Relaxed structures from a DFT study of the Si vacancy at the 90° Shockley partial in Si (Fd-3m)

They can include metastable forms and reference structures, such as a clean host or a free molecule. Learned potentials proposed many of the starting structures, and made any amorphous part.

The defect in the dipole's cell (Si575), relaxed in r2SCAN:
575
Lattice="18.8433 -18.9121 -0.0004 21.0148 18.9121 -0.0003 0 0 15.3992" pbc="T T T"
Si 16.457 -12.985 0.04
Si 23.085 -12.987 0.047
Si 18.673 -12.198 0.038
Si 25.257 -12.148 0.044
Si 11.94 -9.83 0.024
Si 18.641 -9.837 -0.001
Si 25.227 -9.81 0
Si 7.473 -6.66 0.047
Si 29.568 -5.856 0.015
Si 9.703 -5.787 0.044
Si 30.794 3.447 0.03
Si 30.748 5.839 0.022
Si 32.971 6.691 0.035
Si 28.497 9.851 0.025
Si 15.146 12.193 0.041
Si 21.75 12.206 0.036
Si 17.326 13.011 0.041
Si 23.967 12.99 0.044
Si 21.007 -16.152 0.097
Si 16.556 -15.346 0.078
Si 29.506 -3.477 0.081
Si 9.693 -3.37 0.067
Si 5.061 -2.751 0.105
Si 31.684 -2.755 0.094
Si 35.358 2.765 0.083
Si 8.649 2.9 0.131
Si 4.341 3.57 0.101
Si 17.221 15.364 0.091
Si 23.865 15.352 0.088
Si 19.402 16.163 0.094
Si 31.071 -0.462 0.25
Si 37.919 -0.392 0.179
Si 2.472 0.401 0.186
Si 35.652 0.406 0.231
Si 4.732 -0.394 0.257
Si 9.091 0.621 0.534
Si 11.363 0.634 1.426
Si 15.755 -0.39 1.693
Si 22.47 -0.4 1.745
Si 24.768 0.352 1.685
Si 13.149 -3.469 1.825
Si 19.902 -3.54 1.833
Si 15.451 -2.735 1.822
Si 22.141 -2.742 1.829
Si 18.024 0.397 1.755
Si 18.297 2.747 1.817
Si 25.018 2.703 1.81
Si 11.779 2.916 1.787
Si 27.333 3.39 1.795
Si 20.538 3.544 1.826
Si 13.993 3.608 1.805
Si 14.05 5.95 1.847
Si 15.293 -9.836 1.925
Si 21.949 -9.839 1.925
Si 28.514 -9.786 1.878
Si 17.525 -9.053 1.919
Si 24.145 -9.026 1.921
Si 17.557 -6.688 1.879
Si 24.165 -6.678 1.891
Si 30.7 -6.733 1.871
Si 13.084 -5.85 1.879
Si 19.791 -5.9 1.874
Si 26.375 -5.906 1.889
Si 32.875 -5.919 1.948
Si 26.448 -3.561 1.888
Si 27.369 5.798 1.871
Si 20.638 5.904 1.865
Si 29.606 6.62 1.944
Si 16.258 6.714 1.867
Si 22.875 6.686 1.872
Si 9.685 6.808 1.868
Si 16.273 9.06 1.907
Si 22.902 9.051 1.913
Si 25.135 9.829 1.922
Si 11.886 9.851 1.872
Si 18.472 9.858 1.915
Si 17.692 -16.141 2.012
Si 19.891 -15.349 2.013
Si 13.091 -13.014 1.967
Si 19.787 -12.992 1.969
Si 15.318 -12.208 1.96
Si 21.985 -12.195 1.966
Si 10.814 -9.026 1.952
Si 10.825 -6.62 1.957
Si 6.316 -5.89 1.976
Si 32.793 -3.572 1.997
Si 6.241 -3.517 2.016
Si 34.947 -2.744 2.013
Si 8.462 -2.648 2.028
Si 31.961 2.679 1.989
Si 5.44 2.769 2.036
Si 34.185 3.527 1.997
Si 7.569 3.663 2.043
Si 7.508 5.997 1.974
Si 29.611 9.027 1.951
Si 18.43 12.214 1.957
Si 25.106 12.205 1.961
Si 20.631 13.001 1.965
Si 20.522 15.357 2.008
Si 22.721 16.148 2.018
Si 28.524 -2.502 2.075
Si 1.397 -0.403 2.102
Si 34.467 -0.415 2.116
Si 38.999 0.409 2.092
Si 32.103 0.309 2.231
Si 5.802 0.421 2.206
Si 8.085 -0.31 2.392
Si 12.38 -0.299 3.421
Si 27.964 -0.137 3.357
Si 14.676 0.414 3.593
Si 28.424 2.395 3.643
Si 12.024 -2.642 3.741
Si 25.659 -0.484 3.66
Si 19.105 -0.399 3.683
Si 21.373 0.399 3.679
Si 15.002 2.759 3.721
Si 21.63 2.75 3.744
Si 17.228 3.544 3.744
Si 23.9 3.52 3.736
Si 10.777 3.765 3.739
Si 18.629 -9.85 3.849
Si 25.222 -9.824 3.849
Si 14.163 -9.053 3.846
Si 20.842 -9.061 3.845
Si 27.42 -9.051 3.81
Si 14.193 -6.669 3.808
Si 20.862 -6.708 3.809
Si 27.416 -6.732 3.806
Si 29.618 -6.015 3.793
Si 16.448 -5.9 3.799
Si 23.07 -5.915 3.81
Si 29.607 -3.698 3.791
Si 23.138 -3.572 3.78
Si 16.551 -3.535 3.754
Si 25.336 -2.803 3.777
Si 18.816 -2.749 3.755
Si 17.326 5.901 3.785
Si 23.985 5.886 3.787
Si 10.78 6.071 3.78
Si 26.243 6.639 3.788
Si 19.543 6.698 3.794
Si 12.995 6.762 3.775
Si 26.262 9.03 3.839
Si 12.989 9.087 3.795
Si 19.569 9.057 3.833
Si 21.786 9.844 3.842
Si 15.185 9.864 3.828
Si 21.005 -16.154 3.946
Si 16.548 -15.354 3.928
Si 16.45 -12.994 3.89
Si 23.082 -12.993 3.897
Si 18.665 -12.209 3.887
Si 25.254 -12.158 3.893
Si 11.922 -9.861 3.874
Si 7.472 -6.66 3.896
Si 9.702 -5.788 3.893
Si 9.693 -3.37 3.916
Si 35.349 2.758 3.932
Si 30.708 3.324 3.878
Si 30.703 5.76 3.877
Si 32.938 6.645 3.887
Si 28.494 9.851 3.873
Si 15.141 12.204 3.864
Si 21.749 12.206 3.882
Si 17.323 13.012 3.883
Si 23.966 12.989 3.89
Si 17.215 15.365 3.929
Si 23.865 15.351 3.934
Si 19.397 16.163 3.934
Si 31.748 -2.862 3.974
Si 5.061 -2.751 3.953
Si 37.88 -0.396 3.994
Si 2.473 0.399 4.032
Si 35.59 0.391 4.025
Si 8.651 2.9 3.98
Si 4.339 3.566 3.95
Si 4.733 -0.395 4.105
Si 31.254 -0.59 4.322
Si 9.094 0.62 4.384
Si 29.024 -0.68 5.316
Si 11.367 0.634 5.277
Si 15.754 -0.387 5.544
Si 22.393 -0.397 5.627
Si 18.022 0.398 5.604
Si 24.644 0.385 5.591
Si 11.781 2.917 5.637
Si 27.306 3.365 5.598
Si 28.519 -9.797 5.73
Si 30.724 -6.762 5.724
Si 17.55 -6.693 5.731
Si 24.152 -6.705 5.737
Si 13.081 -5.853 5.728
Si 19.781 -5.904 5.729
Si 26.356 -5.938 5.726
Si 26.418 -3.604 5.692
Si 13.148 -3.47 5.674
Si 19.88 -3.545 5.695
Si 28.644 -2.942 5.742
Si 15.449 -2.734 5.673
Si 22.109 -2.744 5.699
Si 18.295 2.748 5.666
Si 24.982 2.721 5.666
Si 20.536 3.545 5.673
Si 13.996 3.608 5.655
Si 27.356 5.784 5.686
Si 14.052 5.95 5.696
Si 20.636 5.905 5.714
Si 16.259 6.715 5.713
Si 22.873 6.686 5.717
Si 9.687 6.8 5.719
Si 16.273 9.062 5.748
Si 11.896 9.829 5.723
Si 13.089 -13.019 5.817
Si 19.782 -12.998 5.818
Si 15.315 -12.21 5.809
Si 21.98 -12.204 5.816
Si 21.94 -9.851 5.775
Si 15.29 -9.84 5.776
Si 17.521 -9.056 5.769
Si 10.81 -9.032 5.8
Si 24.136 -9.047 5.771
Si 10.823 -6.624 5.805
Si 32.906 -5.968 5.812
Si 6.314 -5.89 5.825
Si 31.956 2.656 5.842
Si 34.176 3.523 5.845
Si 7.508 5.992 5.823
Si 29.593 6.607 5.787
Si 29.606 9.019 5.796
Si 22.899 9.051 5.76
Si 25.133 9.831 5.766
Si 18.473 9.856 5.763
Si 18.429 12.212 5.801
Si 25.104 12.206 5.809
Si 20.63 13 5.811
Si 17.689 -16.146 5.858
Si 19.887 -15.355 5.861
Si 32.845 -3.638 5.874
Si 6.239 -3.517 5.866
Si 34.976 -2.755 5.874
Si 8.461 -2.649 5.877
Si 1.383 -0.407 5.937
Si 38.977 0.401 5.917
Si 5.439 2.767 5.885
Si 7.568 3.66 5.892
Si 20.521 15.357 5.852
Si 22.721 16.145 5.863
Si 34.592 -0.41 6.014
Si 5.802 0.419 6.054
Si 8.085 -0.31 6.241
Si 32.312 0.319 6.169
Si 12.386 -0.297 7.274
Si 28.02 0.302 7.27
Si 19.08 -0.397 7.548
Si 25.739 -0.414 7.475
Si 14.685 0.417 7.451
Si 27.418 -6.741 7.649
Si 16.544 -3.534 7.609
Si 23.192 -3.539 7.618
Si 25.414 -2.755 7.603
Si 18.802 -2.748 7.615
Si 12.026 -2.641 7.592
Si 21.332 0.407 7.557
Si 28.404 2.637 7.567
Si 15.004 2.766 7.577
Si 21.617 2.756 7.6
Si 17.231 3.546 7.598
Si 23.883 3.537 7.597
Si 10.776 3.762 7.589
Si 17.325 5.906 7.637
Si 23.977 5.897 7.64
Si 10.781 6.067 7.632
Si 26.239 6.635 7.624
Si 19.545 6.696 7.647
Si 12.997 6.754 7.628
Si 16.455 -12.989 7.739
Si 23.08 -12.997 7.747
Si 18.67 -12.203 7.737
Si 25.253 -12.165 7.743
Si 11.928 -9.849 7.724
Si 18.634 -9.843 7.698
Si 25.221 -9.832 7.699
Si 20.849 -9.052 7.694
Si 27.417 -9.058 7.659
Si 14.166 -9.047 7.696
Si 7.471 -6.66 7.743
Si 14.193 -6.665 7.658
Si 20.876 -6.694 7.657
Si 29.639 -6.076 7.662
Si 16.446 -5.899 7.65
Si 23.089 -5.894 7.655
Si 9.703 -5.788 7.742
Si 29.655 -3.781 7.667
Si 30.731 3.375 7.735
Si 30.718 5.791 7.726
Si 32.948 6.664 7.736
Si 26.261 9.027 7.678
Si 12.996 9.076 7.652
Si 19.567 9.056 7.686
Si 15.196 9.84 7.685
Si 21.786 9.84 7.693
Si 28.493 9.85 7.718
Si 15.163 12.172 7.728
Si 21.745 12.203 7.733
Si 17.337 13.003 7.738
Si 23.964 12.986 7.741
Si 21.004 -16.157 7.794
Si 16.555 -15.349 7.776
Si 9.694 -3.37 7.765
Si 31.775 -2.892 7.818
Si 5.057 -2.752 7.802
Si 35.358 2.761 7.781
Si 8.65 2.899 7.83
Si 4.337 3.563 7.799
Si 23.86 15.349 7.784
Si 17.239 15.355 7.786
Si 19.415 16.159 7.789
Si 4.725 -0.396 7.949
Si 37.936 -0.395 7.864
Si 2.462 0.395 7.873
Si 35.681 0.404 7.909
Si 31.324 -0.611 8.168
Si 9.092 0.619 8.233
Si 29.07 -0.628 9.096
Si 11.365 0.634 9.127
Si 15.762 -0.387 9.406
Si 24.682 0.402 9.423
Si 26.435 -3.592 9.53
Si 13.149 -3.466 9.527
Si 19.898 -3.539 9.54
Si 28.647 -2.895 9.542
Si 15.451 -2.732 9.529
Si 22.134 -2.736 9.537
Si 22.424 -0.388 9.471
Si 18.033 0.399 9.48
Si 24.986 2.746 9.518
Si 18.299 2.75 9.523
Si 11.78 2.917 9.49
Si 20.541 3.543 9.537
Si 27.282 3.486 9.497
Si 13.992 3.617 9.511
Si 15.295 -9.834 9.625
Si 21.945 -9.845 9.623
Si 28.518 -9.798 9.581
Si 17.526 -9.051 9.618
Si 10.814 -9.021 9.649
Si 24.14 -9.04 9.618
Si 30.737 -6.79 9.596
Si 17.557 -6.687 9.58
Si 24.161 -6.696 9.582
Si 19.789 -5.898 9.577
Si 26.366 -5.929 9.566
Si 13.084 -5.848 9.579
Si 20.639 5.904 9.57
Si 27.344 5.86 9.561
Si 14.047 5.961 9.559
Si 29.6 6.632 9.638
Si 16.258 6.714 9.571
Si 22.877 6.684 9.579
Si 9.685 6.799 9.57
Si 22.901 9.049 9.615
Si 29.611 9.035 9.645
Si 16.272 9.059 9.613
Si 11.901 9.81 9.588
Si 25.137 9.82 9.618
Si 18.473 9.855 9.618
Si 17.697 -16.142 9.709
Si 19.893 -15.35 9.711
Si 13.096 -13.01 9.665
Si 19.787 -12.994 9.667
Si 15.322 -12.204 9.658
Si 21.984 -12.2 9.665
Si 10.826 -6.616 9.655
Si 32.916 -5.985 9.662
Si 6.313 -5.891 9.674
Si 32.868 -3.658 9.719
Si 6.238 -3.517 9.714
Si 34.991 -2.758 9.721
Si 8.46 -2.649 9.726
Si 31.97 2.667 9.69
Si 5.436 2.766 9.735
Si 34.188 3.531 9.694
Si 7.566 3.658 9.743
Si 7.507 5.99 9.675
Si 18.43 12.209 9.662
Si 25.105 12.199 9.658
Si 20.632 12.997 9.667
Si 20.522 15.354 9.712
Si 22.723 16.144 9.72
Si 1.404 -0.406 9.798
Si 39.012 0.408 9.785
Si 34.629 -0.408 9.858
Si 5.794 0.417 9.902
Si 32.358 0.328 10.003
Si 8.08 -0.31 10.089
Si 12.378 -0.298 11.122
Si 28.063 0.341 11.056
Si 25.79 -0.397 11.308
Si 14.674 0.416 11.298
Si 25.43 -2.737 11.441
Si 12.023 -2.64 11.442
Si 19.131 -0.396 11.413
Si 21.412 0.399 11.436
Si 28.419 2.667 11.405
Si 15.002 2.762 11.424
Si 17.228 3.547 11.45
Si 10.775 3.766 11.441
Si 18.64 -9.837 11.548
Si 25.224 -9.824 11.547
Si 14.173 -9.04 11.545
Si 20.855 -9.045 11.543
Si 27.42 -9.046 11.506
Si 14.2 -6.659 11.508
Si 20.885 -6.687 11.505
Si 27.423 -6.727 11.494
Si 29.637 -6.034 11.505
Si 16.456 -5.893 11.5
Si 23.099 -5.884 11.5
Si 29.657 -3.731 11.495
Si 16.56 -3.53 11.459
Si 23.208 -3.527 11.462
Si 18.827 -2.745 11.465
Si 21.637 2.752 11.461
Si 23.905 3.523 11.469
Si 17.326 5.904 11.49
Si 23.987 5.89 11.502
Si 10.778 6.072 11.486
Si 26.243 6.65 11.509
Si 19.545 6.698 11.499
Si 12.99 6.773 11.497
Si 26.262 9.037 11.547
Si 12.982 9.102 11.536
Si 19.57 9.057 11.538
Si 21.788 9.842 11.546
Si 15.188 9.852 11.547
Si 21.006 -16.154 11.646
Si 16.564 -15.343 11.626
Si 16.462 -12.983 11.588
Si 23.082 -12.992 11.597
Si 18.675 -12.198 11.586
Si 25.255 -12.158 11.593
Si 11.934 -9.84 11.573
Si 7.471 -6.656 11.594
Si 9.702 -5.785 11.592
Si 9.692 -3.368 11.616
Si 31.797 -2.892 11.647
Si 35.37 2.767 11.629
Si 30.744 3.398 11.577
Si 30.727 5.809 11.571
Si 32.957 6.675 11.584
Si 28.494 9.857 11.571
Si 15.149 12.186 11.6
Si 21.749 12.204 11.586
Si 17.328 13.005 11.595
Si 23.968 12.984 11.592
Si 23.865 15.348 11.637
Si 17.224 15.357 11.65
Si 19.405 16.159 11.647
Si 5.06 -2.752 11.654
Si 37.945 -0.393 11.717
Si 2.471 0.399 11.735
Si 8.649 2.901 11.681
Si 4.339 3.566 11.65
Si 4.731 -0.395 11.806
Si 35.695 0.41 11.76
Si 31.383 -0.606 11.973
Si 9.088 0.621 12.083
Si 29.142 -0.588 12.852
Si 11.361 0.633 12.976
Si 15.755 -0.387 13.245
Si 18.023 0.399 13.312
Si 11.778 2.915 13.339
Si 28.514 -9.78 13.435
Si 17.566 -6.681 13.43
Si 24.167 -6.687 13.429
Si 19.802 -5.892 13.427
Si 26.37 -5.912 13.41
Si 13.085 -5.847 13.427
Si 26.443 -3.575 13.372
Si 13.149 -3.466 13.374
Si 19.921 -3.533 13.393
Si 28.643 -2.831 13.378
Si 15.451 -2.733 13.373
Si 22.167 -2.732 13.394
Si 22.539 -0.395 13.359
Si 24.874 0.366 13.35
Si 18.298 2.749 13.37
Si 25.032 2.722 13.388
Si 27.332 3.433 13.38
Si 20.539 3.545 13.383
Si 13.992 3.607 13.358
Si 27.368 5.827 13.431
Si 14.051 5.948 13.404
Si 20.639 5.905 13.419
Si 16.258 6.714 13.42
Si 22.876 6.686 13.429
Si 9.686 6.813 13.422
Si 13.106 -12.997 13.513
Si 19.787 -12.992 13.519
Si 15.33 -12.196 13.507
Si 21.985 -12.196 13.515
Si 15.301 -9.826 13.474
Si 21.948 -9.841 13.473
Si 10.817 -9.018 13.499
Si 17.533 -9.045 13.468
Si 24.144 -9.031 13.467
Si 30.683 -6.681 13.495
Si 10.827 -6.614 13.504
Si 6.315 -5.89 13.527
Si 32.889 -5.947 13.531
Si 31.988 2.696 13.525
Si 34.202 3.546 13.538
Si 7.509 5.999 13.525
Si 29.61 6.639 13.489
Si 29.613 9.04 13.495
Si 16.274 9.06 13.464
Si 22.902 9.051 13.466
Si 25.136 9.829 13.478
Si 11.875 9.889 13.462
Si 18.474 9.857 13.468
Si 18.431 12.211 13.512
Si 25.106 12.204 13.514
Si 20.632 13 13.517
Si 17.695 -16.141 13.562
Si 19.892 -15.349 13.563
Si 32.808 -3.617 13.602
Si 6.24 -3.517 13.567
Si 34.955 -2.751 13.582
Si 8.461 -2.648 13.578
Si 39 0.408 13.647
Si 5.439 2.77 13.586
Si 7.568 3.665 13.593
Si 20.524 15.358 13.563
Si 22.724 16.146 13.569
Si 1.398 -0.404 13.654
Si 34.634 -0.4 13.704
Si 5.801 0.421 13.756
Si 32.374 0.36 13.828
Si 8.083 -0.31 13.941
Si 12.379 -0.299 14.971
Si 28.67 0.232 15.025
Si 14.676 0.413 15.144
Si 26.085 -0.456 15.245
Si 19.108 -0.398 15.238
Si 21.377 0.398 15.241
Si 16.455 -5.893 15.347
Si 16.555 -3.531 15.303
Si 23.237 -3.525 15.32
Si 18.818 -2.746 15.304
Si 25.478 -2.748 15.32
Si 12.024 -2.642 15.291
Si 28.538 2.617 15.279
Si 21.633 2.75 15.3
Si 15.002 2.758 15.273
Si 17.227 3.545 15.297
Si 23.903 3.522 15.305
Si 10.775 3.765 15.289
Si 17.326 5.903 15.338
Si 23.987 5.887 15.346
Si 10.779 6.071 15.331
Si 19.543 6.698 15.347
Si 12.993 6.762 15.33
Si 14.176 -9.035 15.395
Si 20.856 -9.044 15.394
Si 27.421 -9.023 15.36
Si 14.201 -6.656 15.357
Si 20.892 -6.684 15.357
Si 27.41 -6.696 15.355
Si 23.111 -5.881 15.353
Si 26.247 6.637 15.358
Si 26.265 9.028 15.397
Si 12.988 9.087 15.357
Si 19.57 9.058 15.387
Si 21.787 9.844 15.395
Si 15.187 9.856 15.391
